Relaxed structures from a DFT study of CH3CC adsorbed on Si-terminated C49-TiSi2(021) (axes a < c < b)

They can include metastable forms and reference structures, such as a clean host or a free molecule. Learned potentials proposed many of the starting structures, and made any amorphous part.

A slab (C3H3Si60Ti30), relaxed in rev-vdW-DF2 with the first 50 atoms held:
96
Lattice="11.7086 0 0 -1.6479 11.592 0 0 0 25" pbc="T T F"
Si 1.822 2.099 6
Si 10.859 4.418 6
Si 8.188 6.736 6
Si 5.517 9.055 6
Si 2.845 11.373 6
Si 8.806 2.053 6.371
Si 6.135 4.371 6.371
Si 3.464 6.689 6.371
Si 0.793 9.008 6.371
Si 9.83 11.326 6.371
Ti 7.108 0.096 7.026
Ti 4.437 2.414 7.026
Ti 1.766 4.732 7.026
Ti -0.906 7.051 7.026
Ti 8.132 9.369 7.026
Ti 11.299 2.226 7.299
Ti 8.627 4.544 7.299
Ti 5.956 6.863 7.299
Ti 3.285 9.181 7.299
Ti 0.614 11.499 7.299
Si 9.6 0.269 7.954
Si 6.929 2.587 7.954
Si 4.258 4.906 7.954
Si 1.586 7.224 7.954
Si -1.085 9.543 7.954
Si 4.876 0.222 8.325
Si 2.205 2.541 8.325
Si -0.466 4.859 8.325
Si 8.571 7.177 8.325
Si 5.9 9.496 8.325
Si 0.732 0.844 9.162
Si 9.77 3.162 9.162
Si 7.098 5.481 9.162
Si 4.427 7.799 9.162
Si 1.756 10.117 9.162
Si 7.717 0.797 9.533
Si 5.045 3.115 9.533
Si 2.374 5.434 9.533
Si -0.297 7.752 9.533
Si 8.74 10.07 9.533
Ti 3.347 1.158 10.188
Ti 0.676 3.477 10.188
Ti 9.713 5.795 10.188
Ti 7.042 8.114 10.188
Ti 4.371 10.432 10.188
Ti 10.209 0.97 10.46
Ti 7.538 3.289 10.46
Ti 4.866 5.607 10.46
Ti 2.195 7.926 10.46
Ti -0.476 10.244 10.46
Si 5.845 1.331 11.143
Si 3.172 3.655 11.137
Si 0.501 5.972 11.136
Si 9.556 8.284 11.116
Si 6.855 10.616 11.088
Si 1.155 1.326 11.543
Si 10.199 3.65 11.515
Si 7.516 5.954 11.513
Si 4.817 8.257 11.501
Si 2.161 10.581 11.529
Si 8.722 1.971 12.315
Si 6.042 4.259 12.319
Si 3.36 6.584 12.334
Si 0.667 8.91 12.359
Si 9.772 11.24 12.35
Si 7.628 8.756 12.66
Si 3.926 1.824 12.817
Si 1.257 4.15 12.811
Si 10.294 6.47 12.801
Si 4.981 11.109 12.844
Ti 8.586 4.488 13.328
Ti 5.918 6.802 13.333
Ti 11.249 2.188 13.384
Ti 3.259 9.145 13.393
Ti 0.565 11.432 13.392
Ti 7.529 11.317 13.482
Ti 6.469 2.047 13.613
Ti 3.794 4.374 13.607
Ti 1.107 6.698 13.62
Ti 10.024 9.031 13.621
Si 8.466 7.039 14.31
Si 5.94 9.313 14.338
Si 4.803 0.13 14.363
Si 2.144 2.482 14.381
Si -0.552 4.774 14.354
Si 8.903 2.121 14.632
Si 6.223 4.459 14.635
Si 3.536 6.783 14.654
Si 0.808 9.113 14.677
Si 9.923 11.464 14.823
C 8.607 10.124 14.995
C 7.292 10.133 15.466
C 6.875 10.701 16.802
H 5.835 11.061 16.794
H 7.538 11.53 17.098
H 6.955 9.916 17.574

A slab (C3H3Si60Ti30), relaxed in rev-vdW-DF2 with the first 50 atoms held:
96
Lattice="11.7086 0 0 -1.6479 11.592 0 0 0 25" pbc="T T F"
Si 1.822 2.099 6
Si 10.859 4.418 6
Si 8.188 6.736 6
Si 5.517 9.055 6
Si 2.845 11.373 6
Si 8.806 2.053 6.371
Si 6.135 4.371 6.371
Si 3.464 6.689 6.371
Si 0.793 9.008 6.371
Si 9.83 11.326 6.371
Ti 7.108 0.096 7.026
Ti 4.437 2.414 7.026
Ti 1.766 4.732 7.026
Ti -0.906 7.051 7.026
Ti 8.132 9.369 7.026
Ti 11.299 2.226 7.299
Ti 8.627 4.544 7.299
Ti 5.956 6.863 7.299
Ti 3.285 9.181 7.299
Ti 0.614 11.499 7.299
Si 9.6 0.269 7.954
Si 6.929 2.587 7.954
Si 4.258 4.906 7.954
Si 1.586 7.224 7.954
Si -1.085 9.543 7.954
Si 4.876 0.222 8.325
Si 2.205 2.541 8.325
Si -0.466 4.859 8.325
Si 8.571 7.177 8.325
Si 5.9 9.496 8.325
Si 0.732 0.844 9.162
Si 9.77 3.162 9.162
Si 7.098 5.481 9.162
Si 4.427 7.799 9.162
Si 1.756 10.117 9.162
Si 7.717 0.797 9.533
Si 5.045 3.115 9.533
Si 2.374 5.434 9.533
Si -0.297 7.752 9.533
Si 8.74 10.07 9.533
Ti 3.347 1.158 10.188
Ti 0.676 3.477 10.188
Ti 9.713 5.795 10.188
Ti 7.042 8.114 10.188
Ti 4.371 10.432 10.188
Ti 10.209 0.97 10.46
Ti 7.538 3.289 10.46
Ti 4.866 5.607 10.46
Ti 2.195 7.926 10.46
Ti -0.476 10.244 10.46
Si 5.839 1.337 11.123
Si 3.178 3.662 11.13
Si 0.501 5.972 11.129
Si 9.534 8.291 11.138
Si 6.868 10.601 11.133
Si 1.148 1.32 11.51
Si 10.192 3.639 11.509
Si 7.504 5.959 11.526
Si 4.846 8.276 11.513
Si 2.161 10.606 11.503
Si 8.725 1.942 12.318
Si 6.05 4.251 12.341
Si 0.696 8.908 12.318
Si 9.741 11.22 12.327
Si 3.382 6.613 12.374
Si 3.925 1.819 12.807
Si 1.258 4.148 12.8
Si 10.283 6.463 12.815
Si 7.619 8.771 12.822
Si 4.954 11.105 12.778
Ti 11.259 2.174 13.331
Ti 8.617 4.493 13.337
Ti 3.242 9.176 13.294
Ti 0.568 11.449 13.341
Ti 5.894 6.822 13.396
Ti 6.476 2.032 13.575
Ti 3.794 4.381 13.601
Ti 1.108 6.691 13.582
Ti 10.165 9.002 13.611
Ti 7.482 11.321 13.607
Si -0.537 4.77 14.348
Si 5.778 9.415 14.322
Si 4.827 0.142 14.351
Si 2.135 2.464 14.362
Si 8.494 7.069 14.366
Si 8.924 2.128 14.631
Si 0.89 9.114 14.638
Si 9.912 11.426 14.641
Si 6.35 4.29 14.745
Si 3.273 6.802 14.836
C 5.027 5.53 15.075
C 4.848 6.685 15.8
C 5.518 7.221 17.016
H 6.577 6.915 17.051
H 5.463 8.317 17.07
H 5.011 6.816 17.909

A slab (C3H3Si60Ti30), relaxed in rev-vdW-DF2 with the first 50 atoms held:
96
Lattice="11.7086 0 0 -1.6479 11.592 0 0 0 25" pbc="T T F"
Si 1.822 2.099 6
Si 10.859 4.418 6
Si 8.188 6.736 6
Si 5.517 9.055 6
Si 2.845 11.373 6
Si 8.806 2.053 6.371
Si 6.135 4.371 6.371
Si 3.464 6.689 6.371
Si 0.793 9.008 6.371
Si 9.83 11.326 6.371
Ti 7.108 0.096 7.026
Ti 4.437 2.414 7.026
Ti 1.766 4.732 7.026
Ti -0.906 7.051 7.026
Ti 8.132 9.369 7.026
Ti 11.299 2.226 7.299
Ti 8.627 4.544 7.299
Ti 5.956 6.863 7.299
Ti 3.285 9.181 7.299
Ti 0.614 11.499 7.299
Si 9.6 0.269 7.954
Si 6.929 2.587 7.954
Si 4.258 4.906 7.954
Si 1.586 7.224 7.954
Si -1.085 9.543 7.954
Si 4.876 0.222 8.325
Si 2.205 2.541 8.325
Si -0.466 4.859 8.325
Si 8.571 7.177 8.325
Si 5.9 9.496 8.325
Si 0.732 0.844 9.162
Si 9.77 3.162 9.162
Si 7.098 5.481 9.162
Si 4.427 7.799 9.162
Si 1.756 10.117 9.162
Si 7.717 0.797 9.533
Si 5.045 3.115 9.533
Si 2.374 5.434 9.533
Si -0.297 7.752 9.533
Si 8.74 10.07 9.533
Ti 3.347 1.158 10.188
Ti 0.676 3.477 10.188
Ti 9.713 5.795 10.188
Ti 7.042 8.114 10.188
Ti 4.371 10.432 10.188
Ti 10.209 0.97 10.46
Ti 7.538 3.289 10.46
Ti 4.866 5.607 10.46
Ti 2.195 7.926 10.46
Ti -0.476 10.244 10.46
Si 5.843 1.335 11.135
Si 3.17 3.654 11.135
Si 0.505 5.973 11.131
Si 6.866 10.614 11.131
Si 9.543 8.297 11.173
Si 1.144 1.314 11.509
Si 10.187 3.633 11.502
Si 7.476 5.916 11.479
Si 4.834 8.278 11.502
Si 2.163 10.591 11.509
Si 8.715 1.932 12.315
Si 6.027 4.246 12.331
Si 3.358 6.582 12.315
Si 0.688 8.905 12.335
Si 9.743 11.208 12.335
Si 3.93 1.83 12.801
Si 1.253 4.141 12.811
Si 10.31 6.446 12.797
Si 7.602 8.796 12.797
Si 4.947 11.097 12.811
Ti 11.251 2.174 13.318
Ti 8.59 4.455 13.312
Ti 5.873 6.813 13.312
Ti 3.239 9.127 13.318
Ti 0.572 11.452 13.339
Ti 6.463 2.048 13.611
Ti 3.789 4.369 13.611
Ti 1.121 6.684 13.609
Ti 7.483 11.325 13.609
Ti 10.14 8.986 13.751
Si 8.309 6.875 14.244
Si 4.789 0.138 14.362
Si 2.134 2.443 14.362
Si -0.542 4.756 14.373
Si 5.808 9.407 14.373
Si 8.894 2.143 14.63
Si 6.227 4.477 14.647
Si 3.541 6.789 14.63
Si 0.91 9.117 14.643
Si 9.921 11.458 14.643
C 9.158 7.856 15.473
C 9.891 8.703 16.054
H -0.212 9.229 17.343
C -1.311 9.294 17.298
H 10.141 10.365 17.354
H 9.972 8.778 18.172

A slab (C3H3Si60Ti30), relaxed in rev-vdW-DF2 with the first 50 atoms held:
96
Lattice="11.7086 0 0 -1.6479 11.592 0 0 0 25" pbc="T T F"
Si 1.822 2.099 6
Si 10.859 4.418 6
Si 8.188 6.736 6
Si 5.517 9.055 6
Si 2.845 11.373 6
Si 8.806 2.053 6.371
Si 6.135 4.371 6.371
Si 3.464 6.689 6.371
Si 0.793 9.008 6.371
Si 9.83 11.326 6.371
Ti 7.108 0.096 7.026
Ti 4.437 2.414 7.026
Ti 1.766 4.732 7.026
Ti -0.906 7.051 7.026
Ti 8.132 9.369 7.026
Ti 11.299 2.226 7.299
Ti 8.627 4.544 7.299
Ti 5.956 6.863 7.299
Ti 3.285 9.181 7.299
Ti 0.614 11.499 7.299
Si 9.6 0.269 7.954
Si 6.929 2.587 7.954
Si 4.258 4.906 7.954
Si 1.586 7.224 7.954
Si -1.085 9.543 7.954
Si 4.876 0.222 8.325
Si 2.205 2.541 8.325
Si -0.466 4.859 8.325
Si 8.571 7.177 8.325
Si 5.9 9.496 8.325
Si 0.732 0.844 9.162
Si 9.77 3.162 9.162
Si 7.098 5.481 9.162
Si 4.427 7.799 9.162
Si 1.756 10.117 9.162
Si 7.717 0.797 9.533
Si 5.045 3.115 9.533
Si 2.374 5.434 9.533
Si -0.297 7.752 9.533
Si 8.74 10.07 9.533
Ti 3.347 1.158 10.188
Ti 0.676 3.477 10.188
Ti 9.713 5.795 10.188
Ti 7.042 8.114 10.188
Ti 4.371 10.432 10.188
Ti 10.209 0.97 10.46
Ti 7.538 3.289 10.46
Ti 4.866 5.607 10.46
Ti 2.195 7.926 10.46
Ti -0.476 10.244 10.46
Si 5.841 1.354 11.115
Si 3.166 3.65 11.113
Si 0.496 5.972 11.13
Si 9.552 8.293 11.126
Si 6.865 10.605 11.154
Si 1.161 1.333 11.518
Si 10.189 3.659 11.516
Si 7.508 5.977 11.517
Si 4.806 8.248 11.508
Si 2.189 10.581 11.522
Si 8.712 1.974 12.314
Si 6.049 4.286 12.327
Si 0.725 8.899 12.337
Si 9.761 11.226 12.314
Si 3.352 6.55 12.361
Si 3.918 1.812 12.776
Si 1.254 4.141 12.789
Si 10.287 6.461 12.815
Si 7.676 8.771 12.808
Si 4.932 11.159 12.757
Ti 11.256 2.186 13.328
Ti 8.56 4.51 13.339
Ti 0.582 11.437 13.334
Ti 5.877 6.867 13.382
Ti 3.309 9.114 13.419
Ti 3.793 4.308 13.539
Ti 6.447 2.068 13.603
Ti 1.085 6.674 13.585
Ti 10.18 9.008 13.611
Ti 7.55 11.397 13.579
Si 4.757 0.165 14.333
Si 2.119 2.427 14.335
Si -0.548 4.743 14.346
Si 5.907 9.579 14.285
Si 8.512 7.089 14.374
Si 8.881 2.179 14.628
Si 9.944 11.433 14.628
Si 6.16 4.484 14.654
Si 0.916 9.059 14.662
Si 3.443 6.478 14.828
C 4.587 7.861 14.999
C 4.703 9.097 15.593
C 4.243 9.568 16.932
H 4.14 10.66 16.975
H 3.281 9.1 17.198
H 4.984 9.266 17.691

A slab (C3H3Si60Ti30), relaxed in rev-vdW-DF2 with the first 50 atoms held:
96
Lattice="11.7086 0 0 -1.6479 11.592 0 0 0 25" pbc="T T F"
Si 1.822 2.099 6
Si 10.859 4.418 6
Si 8.188 6.736 6
Si 5.517 9.055 6
Si 2.845 11.373 6
Si 8.806 2.053 6.371
Si 6.135 4.371 6.371
Si 3.464 6.689 6.371
Si 0.793 9.008 6.371
Si 9.83 11.326 6.371
Ti 7.108 0.096 7.026
Ti 4.437 2.414 7.026
Ti 1.766 4.732 7.026
Ti -0.906 7.051 7.026
Ti 8.132 9.369 7.026
Ti 11.299 2.226 7.299
Ti 8.627 4.544 7.299
Ti 5.956 6.863 7.299
Ti 3.285 9.181 7.299
Ti 0.614 11.499 7.299
Si 9.6 0.269 7.954
Si 6.929 2.587 7.954
Si 4.258 4.906 7.954
Si 1.586 7.224 7.954
Si -1.085 9.543 7.954
Si 4.876 0.222 8.325
Si 2.205 2.541 8.325
Si -0.466 4.859 8.325
Si 8.571 7.177 8.325
Si 5.9 9.496 8.325
Si 0.732 0.844 9.162
Si 9.77 3.162 9.162
Si 7.098 5.481 9.162
Si 4.427 7.799 9.162
Si 1.756 10.117 9.162
Si 7.717 0.797 9.533
Si 5.045 3.115 9.533
Si 2.374 5.434 9.533
Si -0.297 7.752 9.533
Si 8.74 10.07 9.533
Ti 3.347 1.158 10.188
Ti 0.676 3.477 10.188
Ti 9.713 5.795 10.188
Ti 7.042 8.114 10.188
Ti 4.371 10.432 10.188
Ti 10.209 0.97 10.46
Ti 7.538 3.289 10.46
Ti 4.866 5.607 10.46
Ti 2.195 7.926 10.46
Ti -0.476 10.244 10.46
Si 5.841 1.334 11.126
Si 3.168 3.648 11.114
Si 0.514 5.972 11.121
Si 9.536 8.291 11.141
Si 6.865 10.618 11.13
Si 1.154 1.338 11.517
Si 10.167 3.647 11.513
Si 7.483 5.934 11.509
Si 4.859 8.267 11.523
Si 2.187 10.606 11.517
Si 8.707 1.958 12.336
Si 3.392 6.584 12.329
Si 0.727 8.909 12.316
Si 9.738 11.245 12.317
Si 6.033 4.262 12.383
Si 3.92 1.819 12.784
Si 1.24 4.135 12.787
Si 10.326 6.467 12.772
Si 7.616 8.812 12.787
Si 4.945 11.093 12.806
Ti 11.233 2.187 13.333
Ti 3.254 9.114 13.339
Ti 0.571 11.453 13.328
Ti 8.553 4.548 13.394
Ti 5.966 6.767 13.441
Ti 3.733 4.345 13.538
Ti 6.448 2.02 13.585
Ti 1.131 6.686 13.612
Ti 10.214 9.07 13.581
Ti 7.479 11.343 13.606
Si 4.78 0.117 14.345
Si 2.107 2.429 14.336
Si -0.52 4.753 14.339
Si 8.706 7.298 14.439
Si 5.803 9.433 14.361
Si 3.567 6.73 14.645
Si 0.907 9.11 14.629
Si 9.912 11.45 14.632
Si 8.843 2.18 14.659
Si 5.958 4.193 14.859
C 7.636 5.905 14.876
C 6.584 5.691 15.741
C 6.244 6.389 17.016
H 6.471 7.466 16.954
H 5.188 6.26 17.293
H 6.857 5.963 17.83
